Relaxed structures from a DFT study of these cases:
- a 2-atom In cluster on Mo(110)
- a single In adatom on Mo(110)
- a 3-atom In cluster on Mo(110)
- a 4-atom In cluster on Mo(110)
- a 5-atom In cluster on Mo(110)
- a 6-atom In cluster on Mo(110)

They can include metastable forms and reference structures, such as a clean host or a free molecule. Learned potentials proposed many of the starting structures, and made any amorphous part.

A slab (In3Mo96), relaxed in r2SCAN+rVV10 with the first 48 atoms held:
99
Lattice="10.8887 -7.6995 0 7.2591 10.266 0 0 0 25.2" pbc="T T F"
Mo 7.259 -5.133 2
Mo 9.981 -5.133 2
Mo 3.63 -2.566 2
Mo 6.352 -2.566 2
Mo 9.074 -2.566 2
Mo 11.796 -2.566 2
Mo 0 0 2
Mo 2.722 0 2
Mo 5.444 0 2
Mo 8.166 0 2
Mo 10.889 0 2
Mo 13.611 0 2
Mo 1.815 2.566 2
Mo 4.537 2.566 2
Mo 7.259 2.566 2
Mo 9.981 2.566 2
Mo 12.704 2.566 2
Mo 15.426 2.566 2
Mo 3.63 5.133 2
Mo 6.352 5.133 2
Mo 9.074 5.133 2
Mo 11.796 5.133 2
Mo 5.444 7.7 2
Mo 8.166 7.7 2
Mo 9.074 -6.416 4.223
Mo 5.444 -3.85 4.223
Mo 8.166 -3.85 4.223
Mo 10.889 -3.85 4.223
Mo 1.815 -1.283 4.223
Mo 4.537 -1.283 4.223
Mo 7.259 -1.283 4.223
Mo 9.981 -1.283 4.223
Mo 12.704 -1.283 4.223
Mo 0.907 1.283 4.223
Mo 3.63 1.283 4.223
Mo 6.352 1.283 4.223
Mo 9.074 1.283 4.223
Mo 11.796 1.283 4.223
Mo 14.518 1.283 4.223
Mo 2.722 3.85 4.223
Mo 5.444 3.85 4.223
Mo 8.166 3.85 4.223
Mo 10.889 3.85 4.223
Mo 13.611 3.85 4.223
Mo 4.537 6.416 4.223
Mo 7.259 6.416 4.223
Mo 9.981 6.416 4.223
Mo 6.352 8.983 4.223
Mo 1.802 2.548 6.43
Mo 15.431 2.574 6.439
Mo 3.629 5.132 6.446
Mo 11.793 5.129 6.444
Mo 8.172 7.707 6.439
Mo 7.254 -5.131 6.453
Mo 9.98 -5.127 6.455
Mo 3.633 -2.57 6.453
Mo 6.352 -2.566 6.453
Mo 9.072 -2.561 6.453
Mo 11.795 -2.564 6.454
Mo 2.728 0.001 6.455
Mo 5.45 0 6.453
Mo 8.171 0.005 6.455
Mo 10.891 0 6.462
Mo 13.61 -0.005 6.458
Mo 4.539 2.566 6.454
Mo 7.258 2.568 6.461
Mo 9.982 2.567 6.466
Mo 12.695 2.572 6.452
Mo 6.348 5.13 6.458
Mo 9.082 5.127 6.452
Mo 5.448 7.704 6.452
Mo 7.257 10.262 6.456
Mo 8.164 -3.844 8.589
Mo 10.858 -3.845 8.592
Mo 4.543 -1.283 8.589
Mo 7.253 -1.291 8.582
Mo 9.976 -1.284 8.594
Mo 12.668 -1.347 8.628
Mo 0.91 1.288 8.573
Mo 3.644 1.256 8.592
Mo 6.353 1.278 8.593
Mo 9.074 1.283 8.59
Mo 14.546 1.336 8.579
Mo 2.68 3.791 8.566
Mo 5.396 3.795 8.629
Mo 10.883 3.841 8.589
Mo 16.325 3.847 8.576
Mo 13.594 3.866 8.588
Mo 10.002 6.406 8.588
Mo 12.701 6.413 8.583
Mo 4.595 6.497 8.629
Mo 7.299 6.461 8.579
Mo 6.359 8.994 8.61
Mo 9.074 8.974 8.576
Mo 11.814 1.274 8.65
Mo 8.153 3.863 8.65
In 13.602 0.144 10.889
In 3.518 4.971 10.909
In 6.494 5.168 10.89

A slab (In3Mo96), relaxed in r2SCAN+rVV10 with the first 48 atoms held:
99
Lattice="10.8887 -7.6995 0 7.2591 10.266 0 0 0 25.2" pbc="T T F"
Mo 7.259 -5.133 2
Mo 9.981 -5.133 2
Mo 3.63 -2.566 2
Mo 6.352 -2.566 2
Mo 9.074 -2.566 2
Mo 11.796 -2.566 2
Mo 0 0 2
Mo 2.722 0 2
Mo 5.444 0 2
Mo 8.166 0 2
Mo 10.889 0 2
Mo 13.611 0 2
Mo 1.815 2.566 2
Mo 4.537 2.566 2
Mo 7.259 2.566 2
Mo 9.981 2.566 2
Mo 12.704 2.566 2
Mo 15.426 2.566 2
Mo 3.63 5.133 2
Mo 6.352 5.133 2
Mo 9.074 5.133 2
Mo 11.796 5.133 2
Mo 5.444 7.7 2
Mo 8.166 7.7 2
Mo 9.074 -6.416 4.223
Mo 5.444 -3.85 4.223
Mo 8.166 -3.85 4.223
Mo 10.889 -3.85 4.223
Mo 1.815 -1.283 4.223
Mo 4.537 -1.283 4.223
Mo 7.259 -1.283 4.223
Mo 9.981 -1.283 4.223
Mo 12.704 -1.283 4.223
Mo 0.907 1.283 4.223
Mo 3.63 1.283 4.223
Mo 6.352 1.283 4.223
Mo 9.074 1.283 4.223
Mo 11.796 1.283 4.223
Mo 14.518 1.283 4.223
Mo 2.722 3.85 4.223
Mo 5.444 3.85 4.223
Mo 8.166 3.85 4.223
Mo 10.889 3.85 4.223
Mo 13.611 3.85 4.223
Mo 4.537 6.416 4.223
Mo 7.259 6.416 4.223
Mo 9.981 6.416 4.223
Mo 6.352 8.983 4.223
Mo 6.355 -2.56 6.449
Mo 8.162 -0.005 6.449
Mo 13.612 -0.003 6.447
Mo 9.985 2.571 6.427
Mo 15.428 2.566 6.447
Mo 6.349 5.133 6.448
Mo 11.793 5.128 6.426
Mo 8.166 7.702 6.448
Mo 9.978 -5.129 6.451
Mo 9.074 -2.567 6.456
Mo 11.791 -2.565 6.451
Mo 0.003 0.005 6.454
Mo 2.726 0 6.451
Mo 5.441 0.002 6.454
Mo 10.898 -0.001 6.455
Mo 1.815 2.567 6.459
Mo 4.538 2.563 6.451
Mo 7.258 2.577 6.452
Mo 12.709 2.563 6.457
Mo 3.626 5.128 6.454
Mo 9.069 5.136 6.457
Mo 14.522 5.125 6.455
Mo 5.445 7.699 6.45
Mo 10.878 7.697 6.452
Mo 9.127 1.354 8.544
Mo 12.654 6.343 8.543
Mo 9.082 -6.421 8.581
Mo 8.168 -3.872 8.63
Mo 10.872 -3.838 8.587
Mo 1.809 -1.275 8.582
Mo 4.516 -1.276 8.622
Mo 7.258 -1.282 8.646
Mo 10.002 -1.277 8.63
Mo 12.711 -1.289 8.581
Mo 0.908 1.286 8.593
Mo 3.638 1.278 8.594
Mo 6.337 1.301 8.622
Mo 11.811 1.277 8.602
Mo 14.53 1.275 8.586
Mo 2.72 3.848 8.593
Mo 13.622 3.837 8.602
Mo 5.434 3.852 8.582
Mo 8.157 3.858 8.6
Mo 10.888 3.85 8.562
Mo 4.537 6.416 8.584
Mo 7.25 6.423 8.584
Mo 9.97 6.422 8.6
Mo 6.352 8.983 8.585
In 6.174 -2.748 10.855
In 8.277 0.23 10.855
In 6.673 -0.867 12.953

A slab (In3Mo96), relaxed in RPBE with the first 48 atoms held:
99
Lattice="10.9981 -7.7769 0 7.3321 10.3691 0 0 0 25.4533" pbc="T T F"
Mo 7.332 -5.185 2.02
Mo 10.081 -5.185 2.02
Mo 3.667 -2.592 2.02
Mo 6.416 -2.592 2.02
Mo 9.165 -2.592 2.02
Mo 11.915 -2.592 2.02
Mo 0 0 2.02
Mo 2.749 0 2.02
Mo 5.499 0 2.02
Mo 8.248 0 2.02
Mo 10.998 0 2.02
Mo 13.748 0 2.02
Mo 1.833 2.592 2.02
Mo 4.583 2.592 2.02
Mo 7.332 2.592 2.02
Mo 10.081 2.592 2.02
Mo 12.832 2.592 2.02
Mo 15.581 2.592 2.02
Mo 3.667 5.185 2.02
Mo 6.416 5.185 2.02
Mo 9.165 5.185 2.02
Mo 11.915 5.185 2.02
Mo 5.499 7.777 2.02
Mo 8.248 7.777 2.02
Mo 9.165 -6.481 4.265
Mo 5.499 -3.889 4.265
Mo 8.248 -3.889 4.265
Mo 10.998 -3.889 4.265
Mo 1.833 -1.296 4.265
Mo 4.583 -1.296 4.265
Mo 7.332 -1.296 4.265
Mo 10.081 -1.296 4.265
Mo 12.832 -1.296 4.265
Mo 0.916 1.296 4.265
Mo 3.667 1.296 4.265
Mo 6.416 1.296 4.265
Mo 9.165 1.296 4.265
Mo 11.915 1.296 4.265
Mo 14.664 1.296 4.265
Mo 2.749 3.889 4.265
Mo 5.499 3.889 4.265
Mo 8.248 3.889 4.265
Mo 10.998 3.889 4.265
Mo 13.748 3.889 4.265
Mo 4.583 6.48 4.265
Mo 7.332 6.48 4.265
Mo 10.081 6.48 4.265
Mo 6.416 9.073 4.265
Mo 7.329 -5.179 6.522
Mo 10.085 -5.187 6.525
Mo 3.665 -2.59 6.514
Mo 6.418 -2.594 6.518
Mo 9.159 -2.592 6.522
Mo 11.911 -2.594 6.518
Mo 14.66 -2.593 6.521
Mo 2.74 0.007 6.508
Mo 5.496 0 6.514
Mo 8.254 -0.004 6.522
Mo 10.998 -0.004 6.513
Mo 13.747 0.001 6.518
Mo 16.497 0.004 6.521
Mo 1.836 2.594 6.526
Mo 4.589 2.599 6.511
Mo 7.337 2.599 6.508
Mo 10.084 2.59 6.52
Mo 12.835 2.593 6.513
Mo 15.582 2.596 6.518
Mo 6.412 5.187 6.526
Mo 9.161 5.177 6.508
Mo 11.92 5.18 6.522
Mo 8.244 7.768 6.511
Mo 7.331 10.366 6.526
Mo 4.575 -1.292 8.646
Mo 8.249 3.888 8.65
Mo 9.17 -6.479 8.667
Mo 11.912 -6.479 8.714
Mo 8.231 -3.876 8.67
Mo 10.998 -3.893 8.667
Mo 13.733 -3.878 8.668
Mo 7.341 -1.288 8.711
Mo 10.083 -1.295 8.665
Mo 12.829 -1.294 8.662
Mo 15.575 -1.292 8.669
Mo 3.71 1.342 8.701
Mo 6.448 1.324 8.678
Mo 9.183 1.284 8.669
Mo 11.917 1.294 8.664
Mo 14.661 1.297 8.662
Mo 17.399 1.307 8.668
Mo 5.491 3.898 8.668
Mo 11.015 3.875 8.669
Mo 13.747 3.886 8.665
Mo 10.066 6.441 8.678
Mo 7.321 6.485 8.668
Mo 12.827 6.47 8.711
Mo 9.136 9.017 8.701
In 5.558 0.076 11.075
In 2.411 0.239 11.119
In 10.944 7.695 11.076

A slab (In3Mo96), relaxed in PBEsol with the first 48 atoms held:
99
Lattice="10.8412 -7.6659 0 7.2275 10.2212 0 0 0 25.0901" pbc="T T F"
Mo 7.227 -5.111 1.991
Mo 9.938 -5.111 1.991
Mo 3.614 -2.555 1.991
Mo 6.324 -2.555 1.991
Mo 9.034 -2.555 1.991
Mo 11.745 -2.555 1.991
Mo 0 0 1.991
Mo 2.71 0 1.991
Mo 5.42 0 1.991
Mo 8.13 0 1.991
Mo 10.841 0 1.991
Mo 13.552 0 1.991
Mo 1.807 2.555 1.991
Mo 4.517 2.555 1.991
Mo 7.227 2.555 1.991
Mo 9.937 2.555 1.991
Mo 12.649 2.555 1.991
Mo 15.359 2.555 1.991
Mo 3.614 5.111 1.991
Mo 6.324 5.111 1.991
Mo 9.035 5.111 1.991
Mo 11.745 5.111 1.991
Mo 5.42 7.666 1.991
Mo 8.13 7.666 1.991
Mo 9.034 -6.388 4.205
Mo 5.42 -3.833 4.205
Mo 8.13 -3.833 4.205
Mo 10.841 -3.833 4.205
Mo 1.807 -1.277 4.205
Mo 4.517 -1.277 4.205
Mo 7.227 -1.278 4.205
Mo 9.938 -1.278 4.205
Mo 12.649 -1.277 4.205
Mo 0.903 1.277 4.205
Mo 3.614 1.277 4.205
Mo 6.324 1.277 4.205
Mo 9.034 1.277 4.205
Mo 11.745 1.277 4.205
Mo 14.455 1.277 4.205
Mo 2.71 3.833 4.205
Mo 5.42 3.833 4.205
Mo 8.13 3.833 4.205
Mo 10.841 3.833 4.205
Mo 13.552 3.833 4.205
Mo 4.517 6.388 4.205
Mo 7.227 6.388 4.205
Mo 9.938 6.388 4.205
Mo 6.324 8.944 4.205
Mo 7.224 -5.105 6.426
Mo 9.941 -5.113 6.428
Mo 6.329 -2.559 6.421
Mo 9.028 -2.554 6.426
Mo 11.741 -2.557 6.42
Mo 14.45 -2.556 6.424
Mo 2.699 0.008 6.411
Mo 5.42 0.002 6.414
Mo 8.136 -0.005 6.427
Mo 10.842 -0.004 6.416
Mo 13.551 0.001 6.42
Mo 16.261 0.004 6.424
Mo 1.808 2.557 6.431
Mo 4.524 2.563 6.413
Mo 7.234 2.563 6.409
Mo 9.941 2.553 6.423
Mo 12.652 2.556 6.416
Mo 15.359 2.56 6.42
Mo 6.321 5.113 6.43
Mo 9.03 5.102 6.409
Mo 11.751 5.107 6.426
Mo 8.125 7.657 6.413
Mo 10.839 7.666 6.413
Mo 7.226 10.22 6.431
Mo 9.039 -6.387 8.544
Mo 8.113 -3.82 8.549
Mo 10.842 -3.838 8.544
Mo 13.537 -3.819 8.548
Mo 4.515 -1.276 8.497
Mo 9.939 -1.276 8.543
Mo 12.646 -1.276 8.539
Mo 15.352 -1.273 8.546
Mo 9.053 1.266 8.548
Mo 11.747 1.276 8.541
Mo 14.452 1.279 8.539
Mo 17.147 1.287 8.548
Mo 5.412 3.844 8.546
Mo 8.131 3.833 8.527
Mo 10.858 3.819 8.548
Mo 13.551 3.832 8.542
Mo 7.214 6.393 8.546
Mo 11.741 -6.386 8.598
Mo 7.24 -1.269 8.596
Mo 3.657 1.331 8.574
Mo 6.362 1.308 8.551
Mo 9.921 6.342 8.551
Mo 12.644 6.374 8.596
Mo 8.998 8.886 8.574
In 5.445 0.054 10.855
In 2.417 0.208 10.903
In 10.798 7.625 10.857

A slab (In3Mo96), relaxed in RPBE with the first 48 atoms held:
99
Lattice="10.9981 -7.7769 0 7.3321 10.3691 0 0 0 25.4533" pbc="T T F"
Mo 7.332 -5.185 2.02
Mo 10.081 -5.185 2.02
Mo 3.667 -2.592 2.02
Mo 6.416 -2.592 2.02
Mo 9.165 -2.592 2.02
Mo 11.915 -2.592 2.02
Mo 0 0 2.02
Mo 2.749 0 2.02
Mo 5.499 0 2.02
Mo 8.248 0 2.02
Mo 10.998 0 2.02
Mo 13.748 0 2.02
Mo 1.833 2.592 2.02
Mo 4.583 2.592 2.02
Mo 7.332 2.592 2.02
Mo 10.081 2.592 2.02
Mo 12.832 2.592 2.02
Mo 15.581 2.592 2.02
Mo 3.667 5.185 2.02
Mo 6.416 5.185 2.02
Mo 9.165 5.185 2.02
Mo 11.915 5.185 2.02
Mo 5.499 7.777 2.02
Mo 8.248 7.777 2.02
Mo 9.165 -6.481 4.265
Mo 5.499 -3.889 4.265
Mo 8.248 -3.889 4.265
Mo 10.998 -3.889 4.265
Mo 1.833 -1.296 4.265
Mo 4.583 -1.296 4.265
Mo 7.332 -1.296 4.265
Mo 10.081 -1.296 4.265
Mo 12.832 -1.296 4.265
Mo 0.916 1.296 4.265
Mo 3.667 1.296 4.265
Mo 6.416 1.296 4.265
Mo 9.165 1.296 4.265
Mo 11.915 1.296 4.265
Mo 14.664 1.296 4.265
Mo 2.749 3.889 4.265
Mo 5.499 3.889 4.265
Mo 8.248 3.889 4.265
Mo 10.998 3.889 4.265
Mo 13.748 3.889 4.265
Mo 4.583 6.48 4.265
Mo 7.332 6.48 4.265
Mo 10.081 6.48 4.265
Mo 6.416 9.073 4.265
Mo 10.077 -5.181 6.518
Mo 6.419 -2.587 6.514
Mo 9.167 -2.594 6.516
Mo 11.909 -2.59 6.518
Mo 0.003 0.004 6.522
Mo 2.753 -0.001 6.517
Mo 5.495 0.002 6.517
Mo 8.245 -0.005 6.514
Mo 11.006 0.001 6.521
Mo 13.748 -0.002 6.515
Mo 1.832 2.593 6.525
Mo 4.584 2.589 6.517
Mo 7.332 2.601 6.52
Mo 10.084 2.595 6.499
Mo 12.837 2.588 6.523
Mo 15.583 2.593 6.515
Mo 3.663 5.181 6.522
Mo 6.414 5.184 6.515
Mo 9.16 5.188 6.521
Mo 11.913 5.181 6.498
Mo 14.665 5.177 6.521
Mo 5.499 7.777 6.517
Mo 8.248 7.778 6.515
Mo 10.99 7.773 6.52
Mo 9.208 1.351 8.646
Mo 10.997 3.889 8.641
Mo 12.793 6.422 8.646
Mo 9.171 -6.482 8.662
Mo 8.253 -3.902 8.703
Mo 10.982 -3.877 8.666
Mo 1.831 -1.291 8.662
Mo 4.568 -1.289 8.697
Mo 7.33 -1.295 8.713
Mo 10.096 -1.296 8.702
Mo 12.835 -1.301 8.662
Mo 0.919 1.297 8.67
Mo 3.677 1.288 8.67
Mo 6.404 1.308 8.696
Mo 11.925 1.289 8.68
Mo 14.674 1.29 8.668
Mo 2.749 3.886 8.67
Mo 5.494 3.888 8.662
Mo 8.242 3.893 8.679
Mo 13.757 3.881 8.68
Mo 4.583 6.481 8.665
Mo 7.326 6.485 8.666
Mo 10.075 6.485 8.679
Mo 6.415 9.072 8.665
In 6.279 -2.759 11.034
In 8.358 0.185 11.035
In 7.33 -1.294 13.461

A slab (In3Mo96), relaxed in PBEsol with the first 48 atoms held:
99
Lattice="10.8412 -7.6659 0 7.2275 10.2212 0 0 0 25.0901" pbc="T T F"
Mo 7.227 -5.111 1.991
Mo 9.938 -5.111 1.991
Mo 3.614 -2.555 1.991
Mo 6.324 -2.555 1.991
Mo 9.034 -2.555 1.991
Mo 11.745 -2.555 1.991
Mo 0 0 1.991
Mo 2.71 0 1.991
Mo 5.42 0 1.991
Mo 8.13 0 1.991
Mo 10.841 0 1.991
Mo 13.552 0 1.991
Mo 1.807 2.555 1.991
Mo 4.517 2.555 1.991
Mo 7.227 2.555 1.991
Mo 9.937 2.555 1.991
Mo 12.649 2.555 1.991
Mo 15.359 2.555 1.991
Mo 3.614 5.111 1.991
Mo 6.324 5.111 1.991
Mo 9.035 5.111 1.991
Mo 11.745 5.111 1.991
Mo 5.42 7.666 1.991
Mo 8.13 7.666 1.991
Mo 9.034 -6.388 4.205
Mo 5.42 -3.833 4.205
Mo 8.13 -3.833 4.205
Mo 10.841 -3.833 4.205
Mo 1.807 -1.277 4.205
Mo 4.517 -1.277 4.205
Mo 7.227 -1.278 4.205
Mo 9.938 -1.278 4.205
Mo 12.649 -1.277 4.205
Mo 0.903 1.277 4.205
Mo 3.614 1.277 4.205
Mo 6.324 1.277 4.205
Mo 9.034 1.277 4.205
Mo 11.745 1.277 4.205
Mo 14.455 1.277 4.205
Mo 2.71 3.833 4.205
Mo 5.42 3.833 4.205
Mo 8.13 3.833 4.205
Mo 10.841 3.833 4.205
Mo 13.552 3.833 4.205
Mo 4.517 6.388 4.205
Mo 7.227 6.388 4.205
Mo 9.938 6.388 4.205
Mo 6.324 8.944 4.205
Mo 9.935 -5.106 6.425
Mo 9.036 -2.557 6.424
Mo 11.739 -2.554 6.425
Mo 6.328 -2.548 6.419
Mo 0.003 0.004 6.423
Mo 2.714 0 6.426
Mo 5.415 0.004 6.424
Mo 8.125 -0.007 6.419
Mo 10.848 -0.003 6.424
Mo 13.552 -0.004 6.419
Mo 1.807 2.555 6.426
Mo 4.518 2.552 6.426
Mo 7.226 2.563 6.421
Mo 9.941 2.559 6.397
Mo 12.655 2.551 6.424
Mo 15.362 2.556 6.419
Mo 3.611 5.106 6.423
Mo 6.321 5.109 6.42
Mo 9.028 5.115 6.425
Mo 11.742 5.106 6.397
Mo 14.46 5.105 6.423
Mo 5.421 7.665 6.419
Mo 8.131 7.669 6.42
Mo 10.833 7.665 6.421
Mo 9.039 -6.39 8.544
Mo 1.804 -1.272 8.546
Mo 12.651 -1.281 8.544
Mo 0.905 1.28 8.545
Mo 9.086 1.345 8.507
Mo 14.464 1.271 8.546
Mo 2.708 3.831 8.545
Mo 5.414 3.834 8.546
Mo 10.84 3.834 8.517
Mo 12.602 6.317 8.507
Mo 4.517 6.388 8.541
Mo 7.222 6.392 8.545
Mo 6.324 8.944 8.541
Mo 8.132 -3.851 8.586
Mo 10.823 -3.82 8.552
Mo 4.499 -1.268 8.581
Mo 7.227 -1.277 8.595
Mo 9.955 -1.272 8.586
Mo 3.622 1.272 8.559
Mo 6.309 1.292 8.581
Mo 11.76 1.272 8.553
Mo 8.123 3.841 8.553
Mo 13.562 3.82 8.553
Mo 9.928 6.393 8.553
In 6.155 -2.726 10.816
In 8.235 0.218 10.815
In 6.563 -0.808 12.889

A slab (In4Mo96), relaxed in r2SCAN+rVV10 with the first 48 atoms held:
100
Lattice="10.8887 -7.6995 0 7.2591 10.266 0 0 0 25.2" pbc="T T F"
Mo 7.259 -5.133 2
Mo 9.981 -5.133 2
Mo 3.63 -2.566 2
Mo 6.352 -2.566 2
Mo 9.074 -2.566 2
Mo 11.796 -2.566 2
Mo 0 0 2
Mo 2.722 0 2
Mo 5.444 0 2
Mo 8.166 0 2
Mo 10.889 0 2
Mo 13.611 0 2
Mo 1.815 2.566 2
Mo 4.537 2.566 2
Mo 7.259 2.566 2
Mo 9.981 2.566 2
Mo 12.704 2.566 2
Mo 15.426 2.566 2
Mo 3.63 5.133 2
Mo 6.352 5.133 2
Mo 9.074 5.133 2
Mo 11.796 5.133 2
Mo 5.444 7.7 2
Mo 8.166 7.7 2
Mo 9.074 -6.416 4.223
Mo 5.444 -3.85 4.223
Mo 8.166 -3.85 4.223
Mo 10.889 -3.85 4.223
Mo 1.815 -1.283 4.223
Mo 4.537 -1.283 4.223
Mo 7.259 -1.283 4.223
Mo 9.981 -1.283 4.223
Mo 12.704 -1.283 4.223
Mo 0.907 1.283 4.223
Mo 3.63 1.283 4.223
Mo 6.352 1.283 4.223
Mo 9.074 1.283 4.223
Mo 11.796 1.283 4.223
Mo 14.518 1.283 4.223
Mo 2.722 3.85 4.223
Mo 5.444 3.85 4.223
Mo 8.166 3.85 4.223
Mo 10.889 3.85 4.223
Mo 13.611 3.85 4.223
Mo 4.537 6.416 4.223
Mo 7.259 6.416 4.223
Mo 9.981 6.416 4.223
Mo 6.352 8.983 4.223
Mo 12.695 -5.136 6.444
Mo 9.077 -2.562 6.448
Mo 2.713 -0.013 6.429
Mo 5.444 -0.009 6.445
Mo 16.333 0.009 6.445
Mo 4.537 2.567 6.44
Mo 12.7 2.562 6.448
Mo 6.351 5.132 6.44
Mo 9.082 5.136 6.445
Mo 8.175 7.712 6.429
Mo 10.883 -7.695 6.458
Mo 7.259 -5.133 6.452
Mo 9.98 -5.127 6.452
Mo 3.635 -2.571 6.458
Mo 6.357 -2.565 6.452
Mo 11.798 -2.566 6.466
Mo 14.513 -2.562 6.46
Mo 8.166 0.002 6.466
Mo 10.889 0 6.467
Mo 13.611 -0.002 6.466
Mo 7.265 2.563 6.46
Mo 9.979 2.566 6.466
Mo 15.42 2.566 6.452
Mo 11.797 5.127 6.452
Mo 5.444 3.85 8.548
Mo 9.069 -6.413 8.59
Mo 11.772 -6.406 8.591
Mo 5.449 -3.853 8.59
Mo 8.167 -3.849 8.58
Mo 10.875 -3.845 8.59
Mo 1.815 -1.283 8.562
Mo 4.554 -1.303 8.592
Mo 7.268 -1.295 8.59
Mo 9.986 -1.276 8.59
Mo 3.588 1.224 8.557
Mo 6.301 1.232 8.644
Mo 11.791 1.276 8.59
Mo 14.51 1.295 8.59
Mo 17.223 1.303 8.591
Mo 2.691 3.785 8.644
Mo 10.903 3.845 8.59
Mo 13.61 3.849 8.58
Mo 8.197 3.914 8.644
Mo 10.006 6.406 8.592
Mo 4.587 6.467 8.644
Mo 7.301 6.476 8.557
Mo 12.716 -1.292 8.657
Mo 9.061 1.292 8.657
In 4.438 2.425 10.911
In 6.451 5.273 10.91
In 14.317 -2.425 10.973
In 7.461 2.424 10.974

A slab (In4Mo96), relaxed in r2SCAN+rVV10 with the first 48 atoms held:
100
Lattice="10.8887 -7.6995 0 7.2591 10.266 0 0 0 25.2" pbc="T T F"
Mo 7.259 -5.133 2
Mo 9.981 -5.133 2
Mo 3.63 -2.566 2
Mo 6.352 -2.566 2
Mo 9.074 -2.566 2
Mo 11.796 -2.566 2
Mo 0 0 2
Mo 2.722 0 2
Mo 5.444 0 2
Mo 8.166 0 2
Mo 10.889 0 2
Mo 13.611 0 2
Mo 1.815 2.566 2
Mo 4.537 2.566 2
Mo 7.259 2.566 2
Mo 9.981 2.566 2
Mo 12.704 2.566 2
Mo 15.426 2.566 2
Mo 3.63 5.133 2
Mo 6.352 5.133 2
Mo 9.074 5.133 2
Mo 11.796 5.133 2
Mo 5.444 7.7 2
Mo 8.166 7.7 2
Mo 9.074 -6.416 4.223
Mo 5.444 -3.85 4.223
Mo 8.166 -3.85 4.223
Mo 10.889 -3.85 4.223
Mo 1.815 -1.283 4.223
Mo 4.537 -1.283 4.223
Mo 7.259 -1.283 4.223
Mo 9.981 -1.283 4.223
Mo 12.704 -1.283 4.223
Mo 0.907 1.283 4.223
Mo 3.63 1.283 4.223
Mo 6.352 1.283 4.223
Mo 9.074 1.283 4.223
Mo 11.796 1.283 4.223
Mo 14.518 1.283 4.223
Mo 2.722 3.85 4.223
Mo 5.444 3.85 4.223
Mo 8.166 3.85 4.223
Mo 10.889 3.85 4.223
Mo 13.611 3.85 4.223
Mo 4.537 6.416 4.223
Mo 7.259 6.416 4.223
Mo 9.981 6.416 4.223
Mo 6.352 8.983 4.223
Mo 6.356 -2.561 6.45
Mo 9.081 -2.561 6.432
Mo 10.885 -0.009 6.432
Mo 1.815 2.562 6.448
Mo 9.978 2.561 6.45
Mo 3.633 5.134 6.448
Mo 9.989 -5.137 6.454
Mo 3.631 -2.562 6.454
Mo 11.802 -2.571 6.454
Mo 2.718 -0.003 6.453
Mo 5.443 0 6.454
Mo 8.16 0.005 6.457
Mo 13.617 -0.007 6.454
Mo 16.333 0.005 6.453
Mo 4.537 2.567 6.452
Mo 7.259 2.568 6.454
Mo 12.705 2.569 6.452
Mo 15.421 2.569 6.463
Mo 18.143 2.565 6.453
Mo 6.353 5.138 6.453
Mo 9.07 5.13 6.454
Mo 11.791 5.137 6.455
Mo 14.516 5.13 6.452
Mo 8.165 7.701 6.456
Mo 9.1 -6.417 8.625
Mo 10.911 -3.863 8.599
Mo 5.494 -3.794 8.63
Mo 8.216 -3.783 8.56
Mo 4.519 -1.273 8.593
Mo 7.252 -1.274 8.596
Mo 9.98 -1.282 8.563
Mo 12.723 -1.3 8.599
Mo 11.75 1.215 8.56
Mo 0.908 1.284 8.589
Mo 3.629 1.281 8.583
Mo 6.344 1.289 8.594
Mo 9.062 1.287 8.596
Mo 14.528 1.258 8.625
Mo 17.221 1.297 8.599
Mo 2.723 3.849 8.589
Mo 10.853 3.785 8.63
Mo 5.446 3.851 8.583
Mo 8.151 3.863 8.593
Mo 4.537 6.415 8.589
Mo 7.263 6.419 8.591
Mo 9.977 6.419 8.621
Mo 9.072 8.978 8.591
Mo 13.592 3.863 8.652
In 7.509 -5.003 10.91
In 12.665 2.288 10.91
In 11.404 5.41 10.945
In 13.088 4.22 13.014
